Relaxed surfaces of AlNaMn3O8 (R-3m)

Miller indices refer to the conventional cell with roughly a = 5.8 Å, c = 13.9 Å. A slab's termination, or an adsorbate's site, needn't be the most stable one. Unless it was free, the lattice is the bulk crystal's, which may come from another functional.

A (01-12) slab (6 Al, 18 Mn, 6 Na and 48 O atoms), relaxed in r2SCAN with the first 26 atoms held:
78
Lattice="5.8442 0 0 0 11.3617 0 0 0 25.2792" pbc="T T F"
O 0 3.068 11.515
O 0 5.563 11.482
O 0 8.749 11.515
O 0 11.244 11.482
Mn 1.461 4.343 11.622
Mn 4.383 4.343 11.622
Mn 1.461 10.024 11.622
Mn 4.383 10.024 11.622
O 2.922 5.619 11.729
O 2.922 11.3 11.729
O 2.922 3.124 11.762
O 2.922 8.805 11.762
O 1.662 4.42 13.518
O 4.182 4.42 13.518
O 1.662 10.101 13.518
O 4.182 10.101 13.518
Na 0 0.166 13.658
Mn 2.922 0.166 13.658
Al 2.922 3.006 13.658
Na 0 5.847 13.658
Mn 2.922 5.847 13.658
Al 2.922 8.687 13.658
O 1.662 1.592 13.797
O 4.182 1.592 13.797
O 1.662 7.273 13.797
O 4.182 7.273 13.797
O 2.922 2.452 7.375
O 2.922 8.133 7.375
O 2.922 0.133 7.592
O 2.922 5.814 7.592
O 0 0.13 7.698
Mn 1.524 1.296 7.67
Mn 4.32 1.296 7.67
O 0 2.612 7.701
O 0 5.811 7.698
Mn 1.524 6.977 7.67
Mn 4.32 6.977 7.67
O 0 8.293 7.701
O 1.271 1.415 9.48
O 4.573 1.415 9.48
Na 2.922 2.929 9.525
O 1.271 7.095 9.48
O 4.573 7.095 9.48
Na 2.922 8.609 9.525
Mn 0 2.86 9.567
Al 0 5.658 9.576
Mn 0 8.541 9.567
Al 0 11.339 9.576
O 1.258 4.272 9.728
O 4.586 4.272 9.728
O 1.258 9.953 9.728
O 4.586 9.953 9.728
O 2.922 0.379 15.586
O 2.922 2.88 15.591
O 2.922 6.059 15.586
O 2.922 8.56 15.591
Mn 1.486 1.651 15.705
Mn 4.358 1.651 15.705
O 0 2.926 15.748
Mn 1.486 7.331 15.705
Mn 4.358 7.331 15.705
O 0 8.607 15.748
O 0 0.44 15.767
O 0 6.121 15.767
Mn 0 3.257 17.544
Mn 0 8.938 17.544
Al 0 0.229 17.576
O 1.25 1.7 17.594
O 4.594 1.7 17.594
Al 0 5.91 17.576
O 1.25 7.381 17.594
O 4.594 7.381 17.594
O 1.178 4.547 17.875
O 4.666 4.547 17.875
O 1.178 10.228 17.875
O 4.666 10.228 17.875
Na 2.922 3.265 18.017
Na 2.922 8.946 18.017

A (11-23) slab (10 Al, 30 Mn, 10 Na and 80 O atoms), relaxed in r2SCAN:
130
Lattice="10.1225 0 0 3.3742 10.8491 0 0 0 27.1295" pbc="T T F"
O 5.452 1.717 7.594
Na 9.712 10.504 7.81
O 5.406 4.264 7.916
O 6.122 7.983 7.982
O 10.184 4.267 8.114
O 11.806 9.62 8.056
O 10.939 6.962 8.245
O 9.275 1.497 8.269
O 7.326 10.017 8.275
Mn 10.754 2.746 8.646
Mn 5.969 2.913 8.558
Mn 5.553 9.652 8.583
Na 5.09 6.227 8.682
Mn 12.37 8.066 8.701
O 2.214 3.541 8.816
Al 11.599 5.208 8.815
Mn 7.68 8.306 8.783
Al 13.086 10.662 8.828
O 3.831 9.054 8.885
O 1.427 0.57 9.186
Na 3.505 1.692 9.194
O 2.983 6.309 9.228
O 7.563 3.426 9.34
O 8.369 6.575 9.36
O 9.326 8.92 9.479
O 6.909 0.914 9.596
Mn 8.417 1.874 9.929
Mn 10.042 7.263 9.902
O 5.322 2.817 10.302
O 10.2 2.611 10.369
O 11.752 8.075 10.399
O 9.365 0.281 10.535
O 11.013 5.695 10.471
O 7.015 8.377 10.474
O 6.005 5.6 10.625
O 4.407 0.168 10.729
Al 6.76 3.885 11.022
Mn 0.917 1.017 11.075
Mn 5.954 1.18 11.135
Mn 2.533 6.5 11.089
Mn 7.535 6.604 11.103
Al 8.552 9.315 11.176
O 9.136 7.559 11.543
O 7.478 2.236 11.555
O 8.189 4.933 11.688
O 2.459 1.888 11.774
O 3.358 4.942 11.797
O 4.075 7.344 11.788
O 5.121 10.332 11.834
O 9.959 10.352 11.866
Mn 3.432 0.385 12.336
Mn 5.036 5.801 12.27
Na 10.099 5.816 12.403
Na 8.444 0.527 12.504
O 6.003 4.205 12.71
O 6.707 6.594 12.821
O 7.772 9.646 12.84
O 5.066 1.192 12.92
O 10.422 1.24 12.865
O 12.048 6.675 12.898
O 11.069 3.97 13.155
O 12.77 9.422 13.191
Mn 7.568 4.955 13.503
Al 1.69 2.276 13.561
Mn 2.507 4.997 13.557
Al 3.377 7.7 13.561
Mn 4.247 10.404 13.565
Mn 9.308 10.446 13.62
O 4.106 5.978 13.931
O 2.433 0.581 13.968
O 8.435 3.359 14.202
O 4.828 8.726 14.225
O 3.079 3.311 14.257
O 9.104 5.754 14.283
O 10.169 8.806 14.302
O 7.499 0.347 14.412
Na 5.057 4.025 14.619
Na 6.776 9.585 14.72
Mn 10.07 4.166 14.787
Mn 11.84 9.6 14.853
O 0.92 2.664 15.349
O 6.917 5.048 15.256
O 1.633 5.068 15.289
O 2.678 8.057 15.335
O 3.395 10.459 15.326
O 8.686 10.468 15.434
O 6.024 2.316 15.568
O 7.74 7.841 15.58
Al 8.324 6.085 15.947
Mn 7.547 3.372 15.988
Mn 2.462 3.535 16.048
Mn 9.34 8.797 16.02
Mn 4.221 8.9 16.034
Al 6.742 0.666 16.101
O 9.095 4.383 16.394
O 10.871 9.801 16.498
O 4.136 4.271 16.587
O 9.861 7.024 16.649
O 5.124 7.326 16.724
O 5.863 9.706 16.651
O 8.179 1.734 16.822
O 3.301 1.94 16.754
Mn 5.085 2.678 17.194
Mn 6.833 8.137 17.221
O 6.591 3.639 17.526
O 7.549 6.48 17.644
O 5.939 1.126 17.784
O 8.506 8.826 17.763
Na 9.996 2.86 17.93
O 1.953 3.981 17.937
O 3.771 9.092 17.894
O 2.922 6.347 18.237
O 1.165 1.011 18.307
Al 3.79 4.739 18.295
Mn 9.195 7.094 18.341
Al 5.277 10.193 18.308
Mn 4.505 7.335 18.422
Na 11.786 9.172 18.44
Mn 2.747 1.806 18.477
Mn 11.322 5.748 18.541
Mn 7.533 1.635 18.566
O 9.55 5.383 18.848
O 4.227 3.055 18.853
O 5.937 8.439 18.877
O 3.318 0.285 19.009
O 5.069 5.781 19.067
O 10.753 7.417 19.141
O 8.096 0.286 19.208
Na 7.163 4.896 19.313
O 8.049 2.833 19.528

A (02-21) slab (6 Al, 18 Mn, 6 Na and 48 O atoms, net moment 0.4 μB), relaxed in r2SCAN with the first 35 atoms held:
78
Lattice="5.8442 0 0 2.9221 9.2949 0 0 0 29.7515" pbc="T T F"
Al 5.844 5.107 11.893
O 4.584 6.439 12.387
O 7.104 6.439 12.387
O 5.844 1.913 12.483
O 2.922 1.855 12.729
Mn 1.461 3.013 13.137
Mn 4.383 3.013 13.137
Na 2.922 7.66 13.137
Mn 5.844 7.66 13.137
O 5.844 4.171 13.546
O 2.922 4.113 13.792
O 4.584 8.881 13.888
O 7.104 8.881 13.888
Al 2.922 0.919 14.382
O 1.662 2.251 14.876
O 4.182 2.251 14.876
O 5.844 7.02 14.971
O 2.922 6.962 15.218
Mn 2.922 3.472 15.626
Na 5.844 3.472 15.626
Mn 4.383 8.119 15.626
Mn 7.305 8.119 15.626
O 5.844 9.277 16.034
O 2.922 9.219 16.281
O 1.662 4.693 16.376
O 4.182 4.693 16.376
Al 2.922 6.025 16.87
O 4.182 7.358 17.364
O 7.506 7.358 17.364
O 2.922 2.832 17.46
O 5.844 2.773 17.706
Mn 1.461 3.931 18.115
Mn 4.383 3.931 18.115
Mn 2.922 8.579 18.115
Na 5.844 8.579 18.115
O 3.758 6.422 6.868
Na 5.725 8.051 7.29
O 2.911 1.018 7.544
O 5.835 0.894 7.739
Mn 1.498 2.007 8.231
Mn 4.324 2.011 8.223
Mn 3.054 6.701 8.304
O 2.908 3.171 8.48
O 5.835 3.149 8.805
O 7.519 7.861 8.838
O 4.239 7.976 8.944
Al 8.747 9.257 9.394
O 1.257 1.301 9.917
O 4.563 1.293 9.911
O 2.948 6.063 10.072
O 5.837 6.028 10.227
Na 2.917 2.61 10.638
Mn 7.282 7.165 10.645
Mn 5.837 2.566 10.661
Mn 4.414 7.191 10.676
O 2.899 8.349 11.034
O 5.853 8.293 11.273
O 1.246 3.773 11.379
O 4.589 3.773 11.383
O 2.913 5.079 18.521
O 5.83 5.055 18.707
O 1.242 0.508 18.843
O 4.581 0.546 18.813
Al 5.9 1.862 19.355
O 4.563 3.142 19.806
O 1.264 3.209 19.841
O 2.873 7.991 19.912
O 5.895 7.91 20.204
Mn 5.753 4.497 20.45
Mn 7.282 9.194 20.498
Mn 4.405 9.069 20.714
O 5.814 0.949 21.023
O 2.956 0.842 21.11
O 4.371 5.419 21.068
Na 2.784 3.955 21.257
O 6.752 5.545 21.509
Al 5.407 6.756 21.5
O 4.442 8.064 22.19

A (12-32) slab (12 Al, 36 Mn, 12 Na and 96 O atoms, net moment 1.7 μB), relaxed in r2SCAN with the first 60 atoms held:
156
Lattice="9.7434 0 0 3.5054 15.0597 0 0 0 25.8754" pbc="T T F"
O 8.273 3.588 11.095
O 5.154 11.118 11.095
O 3.578 3.703 11.237
O 10.202 11.233 11.237
O 4.8 0.017 11.333
Mn 4.189 1.86 11.285
Mn 9.06 1.86 11.285
O 11.424 7.547 11.333
Mn 5.941 9.39 11.285
Mn 10.813 9.39 11.285
O 0.104 0.132 11.475
O 6.728 7.662 11.475
O 5.731 2.713 12.016
O 2.612 10.243 12.016
O 9.27 6.581 12.143
O 6.151 14.111 12.143
Al 1.753 0.726 12.206
Mn 5.065 4.491 12.206
Na 9.937 4.491 12.206
Al 8.377 8.256 12.206
Na 6.818 12.021 12.206
Mn 11.689 12.021 12.206
O 0.86 2.401 12.269
O 7.484 9.931 12.269
O 4.399 6.269 12.396
O 11.023 13.799 12.396
O 3.402 1.32 12.938
O 10.026 8.85 12.938
O 8.449 1.435 13.079
Mn 5.941 7.122 13.127
Mn 10.813 7.122 13.127
O 5.33 8.965 13.079
Mn 7.694 14.652 13.127
Mn 12.566 14.652 13.127
O 6.552 5.279 13.176
O 3.433 12.809 13.176
O 1.856 5.394 13.317
O 8.481 12.923 13.317
O 0.86 0.445 13.859
O 7.484 7.975 13.859
Na 5.065 2.223 14.049
Mn 9.937 2.223 14.049
O 4.399 4.313 13.986
Al 3.505 5.988 14.049
Mn 6.818 9.753 14.049
Na 11.689 9.753 14.049
O 11.023 11.843 13.986
Al 10.13 13.518 14.049
O 5.731 0.133 14.112
O 2.612 7.663 14.112
O 9.27 4.001 14.239
O 6.151 11.531 14.239
O 5.154 6.582 14.78
O 11.779 14.112 14.78
O 10.202 6.697 14.922
O 7.083 14.227 14.922
Mn 5.941 4.854 14.97
Mn 10.813 4.854 14.97
Mn 7.694 12.384 14.97
Mn 12.566 12.384 14.97
O 5.366 15.01 6.839
O 6.829 6.151 6.967
O 7.102 0.632 7.444
Mn 8.335 5.599 7.637
O 4.967 7.858 7.603
Mn 5.129 5.977 7.667
O 11.632 12.271 7.722
Mn 6.082 13.85 7.726
O 5.16 4.201 7.797
O 9.901 4.55 7.809
O 6.855 12.104 7.844
Mn 11.261 13.959 7.809
Na 9.892 9.005 8.263
Na 1.889 1.598 8.399
O 9.346 11.147 8.545
O 12.541 14.906 8.524
Mn 8.161 1.495 8.568
O 2.591 3.6 8.572
Al 1.762 5.206 8.611
Mn 5.099 9.203 8.599
O 7.596 14.396 8.58
O 7.61 3.319 8.673
O 3.538 5.786 8.749
O 10.773 6.926 8.688
O 4.426 10.902 8.705
Al 8.416 12.649 8.729
O 10.063 13.444 9.108
Mn 4.172 3.999 9.286
Mn 10.85 11.64 9.374
O 5.37 13.486 9.388
O 9.728 2.25 9.53
Mn 9.152 4.044 9.506
O 8.433 5.852 9.46
O 6.581 9.836 9.474
Mn 5.974 11.687 9.468
O 11.629 9.937 9.594
O 4.979 2.319 9.651
O 10.645 4.981 10.236
O 4.389 8.899 10.248
O 7.504 1.359 10.262
Al 6.584 3.072 10.335
Mn 9.957 6.763 10.302
O 7.499 12.507 10.274
O 5.708 4.697 10.438
Al 3.493 10.608 10.381
Mn 6.866 14.33 10.404
O 2.634 0.985 10.523
Na 3.599 6.923 10.545
O 9.286 8.548 10.508
O 12.374 12.242 10.462
Na 11.588 14.317 10.45
O 8.338 10.549 14.949
O 1.688 2.993 14.987
O 6.782 3.232 15.077
O 3.608 10.699 15.214
O 2.61 5.668 15.736
O 9.24 13.193 15.737
O 9.201 2.059 15.778
Al 8.405 3.711 15.847
O 6.172 9.574 15.802
Mn 1.91 7.438 15.93
Al 5.31 11.205 15.887
O 11.059 9.253 16.003
O 4.362 12.933 16.042
Mn 8.562 14.947 15.962
O 4.357 1.679 16.081
O 7.453 5.403 16.121
Na 6.59 7.514 16.304
O 10.043 4.308 16.633
O 6.936 11.855 16.621
Na 8.829 0.11 16.735
Mn 1.111 2.524 16.661
O 3.47 8.31 16.692
Mn 7.884 10.131 16.679
O 6.537 0.681 16.784
O 1.442 0.794 16.84
Mn 5.95 2.374 16.784
O 5.273 4.36 16.841
O 11.899 12.083 16.772
Mn 2.838 9.868 16.886
O 8.429 8.487 17.013
Al 3.11 1.13 17.288
Al 10.095 8.998 17.546
O 7.513 3.309 17.613
O 10.881 7.315 17.56
O 4.402 10.905 17.613
Mn 3.632 12.485 17.589
O 7.631 14.785 17.571
Mn 6.728 4.873 17.659
O 2.507 2.781 17.781
O 9.194 10.616 17.754
Na 2.085 5.16 17.958
Na 8.642 12.786 18.019
O 11.676 9.767 18.309
O 3.571 13.54 18.753
O 6.663 5.843 18.886

A (12-32) slab (12 Al, 36 Mn, 12 Na and 96 O atoms, net moment 1.5 μB), relaxed in r2SCAN with the first 60 atoms held:
156
Lattice="9.7434 0 0 3.5054 15.0597 0 0 0 25.8754" pbc="T T F"
O 8.273 3.588 11.095
O 5.154 11.118 11.095
O 3.578 3.703 11.237
O 10.202 11.233 11.237
O 4.8 0.017 11.333
Mn 4.189 1.86 11.285
Mn 9.06 1.86 11.285
O 11.424 7.547 11.333
Mn 5.941 9.39 11.285
Mn 10.813 9.39 11.285
O 0.104 0.132 11.475
O 6.728 7.662 11.475
O 5.731 2.713 12.016
O 2.612 10.243 12.016
O 9.27 6.581 12.143
O 6.151 14.111 12.143
Al 1.753 0.726 12.206
Mn 5.065 4.491 12.206
Na 9.937 4.491 12.206
Al 8.377 8.256 12.206
Na 6.818 12.021 12.206
Mn 11.689 12.021 12.206
O 0.86 2.401 12.269
O 7.484 9.931 12.269
O 4.399 6.269 12.396
O 11.023 13.799 12.396
O 3.402 1.32 12.938
O 10.026 8.85 12.938
O 8.449 1.435 13.079
Mn 5.941 7.122 13.127
Mn 10.813 7.122 13.127
O 5.33 8.965 13.079
Mn 7.694 14.652 13.127
Mn 12.566 14.652 13.127
O 6.552 5.279 13.176
O 3.433 12.809 13.176
O 1.856 5.394 13.317
O 8.481 12.923 13.317
O 0.86 0.445 13.859
O 7.484 7.975 13.859
Na 5.065 2.223 14.049
Mn 9.937 2.223 14.049
O 4.399 4.313 13.986
Al 3.505 5.988 14.049
Mn 6.818 9.753 14.049
Na 11.689 9.753 14.049
O 11.023 11.843 13.986
Al 10.13 13.518 14.049
O 5.731 0.133 14.112
O 2.612 7.663 14.112
O 9.27 4.001 14.239
O 6.151 11.531 14.239
O 5.154 6.582 14.78
O 11.779 14.112 14.78
O 10.202 6.697 14.922
O 7.083 14.227 14.922
Mn 5.941 4.854 14.97
Mn 10.813 4.854 14.97
Mn 7.694 12.384 14.97
Mn 12.566 12.384 14.97
O 5.369 15.009 6.838
O 6.829 6.153 6.974
O 7.101 0.632 7.444
Mn 8.339 5.602 7.638
O 4.965 7.859 7.602
Mn 5.131 5.981 7.673
O 11.631 12.272 7.721
Mn 6.084 13.851 7.727
O 5.162 4.201 7.804
O 9.903 4.551 7.809
O 6.855 12.106 7.843
Mn 11.26 13.958 7.809
Na 9.892 9.006 8.264
Na 1.885 1.596 8.401
O 9.345 11.147 8.545
O 12.541 14.907 8.523
Mn 8.16 1.495 8.568
O 2.592 3.599 8.581
Al 1.76 5.208 8.614
Mn 5.097 9.204 8.599
O 7.596 14.397 8.58
O 7.609 3.32 8.673
O 3.538 5.786 8.749
O 10.771 6.926 8.687
O 4.426 10.902 8.704
Al 8.417 12.649 8.73
O 10.063 13.444 9.108
Mn 4.172 3.998 9.287
Mn 10.849 11.64 9.375
O 5.369 13.488 9.387
O 9.728 2.25 9.528
Mn 9.151 4.044 9.507
O 8.433 5.852 9.461
O 6.58 9.837 9.47
Mn 5.973 11.687 9.468
O 4.979 2.32 9.65
O 11.629 9.937 9.593
O 10.645 4.981 10.237
O 4.388 8.899 10.246
O 7.503 1.359 10.262
Al 6.585 3.071 10.335
Mn 9.957 6.764 10.305
O 7.499 12.507 10.274
O 5.706 4.697 10.436
Al 3.492 10.608 10.382
Mn 6.866 14.331 10.405
O 2.635 0.985 10.523
Na 3.598 6.924 10.546
O 9.286 8.547 10.507
O 12.374 12.242 10.46
Na 11.589 14.317 10.451
O 8.336 10.549 14.947
O 1.687 2.991 14.986
O 6.783 3.23 15.081
O 3.609 10.703 15.205
O 2.61 5.665 15.734
O 9.24 13.194 15.738
O 9.201 2.059 15.778
Al 8.408 3.713 15.848
O 6.167 9.574 15.798
Mn 1.913 7.44 15.934
Al 5.304 11.204 15.884
O 11.049 9.25 16.004
O 4.359 12.935 16.043
Mn 8.563 14.947 15.962
O 4.361 1.681 16.081
O 7.448 5.409 16.121
Na 6.505 7.524 16.386
O 10.042 4.307 16.633
O 6.933 11.855 16.618
Na 8.837 0.106 16.734
Mn 1.112 2.524 16.661
O 3.464 8.307 16.688
Mn 7.879 10.126 16.677
O 6.539 0.683 16.783
O 1.444 0.794 16.839
Mn 5.955 2.374 16.779
O 5.273 4.36 16.839
O 11.896 12.077 16.772
Mn 2.823 9.873 16.891
O 8.411 8.481 17.02
Al 3.112 1.132 17.288
Al 10.086 8.99 17.548
O 7.514 3.311 17.613
O 10.87 7.306 17.555
O 4.397 10.906 17.613
Mn 3.628 12.484 17.59
O 7.633 14.786 17.57
Mn 6.727 4.875 17.656
O 2.507 2.781 17.78
O 9.188 10.612 17.751
Na 2.08 5.164 17.958
Na 8.64 12.781 18.019
O 11.66 9.752 18.319
O 3.565 13.541 18.752
O 6.654 5.854 18.876
